Relaxed structures from a DFT study of gaseous Fe(PF3); name: (trifluorophosphine)iron

They can include metastable forms and fragments. An ion may have rearranged or come apart. Learned potentials proposed many of the starting structures.

The neutral form of Fe(PF3) (3 F, 1 Fe and 1 P atoms, quintet), relaxed in ωB97X-D3(BJ):
5
pbc="F F F"
Fe 0.63 -1.368 1.669
F -1.52 0.14 -0.327
P 0.005 -0.011 0.013
F 0.525 -0.278 -1.445
F 0.36 1.517 0.09

The cation of Fe(PF3) (3 F, 1 Fe and 1 P atoms, charge +1, quartet), relaxed in ωB97X-D3(BJ):
5
pbc="F F F"
Fe 0.621 -1.349 1.636
F -1.522 0.114 -0.302
P -0.012 0.027 -0.032
F 0.543 -0.298 -1.428
F 0.37 1.506 0.127

The anion of Fe(PF3) (3 F, 1 Fe and 1 P atoms, charge -1, quartet), relaxed in ωB97X-D3(BJ):
5
pbc="F F F"
Fe 0.615 -1.331 1.615
F -1.514 0.144 -0.337
P 0.03 -0.067 0.081
F 0.52 -0.261 -1.444
F 0.349 1.515 0.086
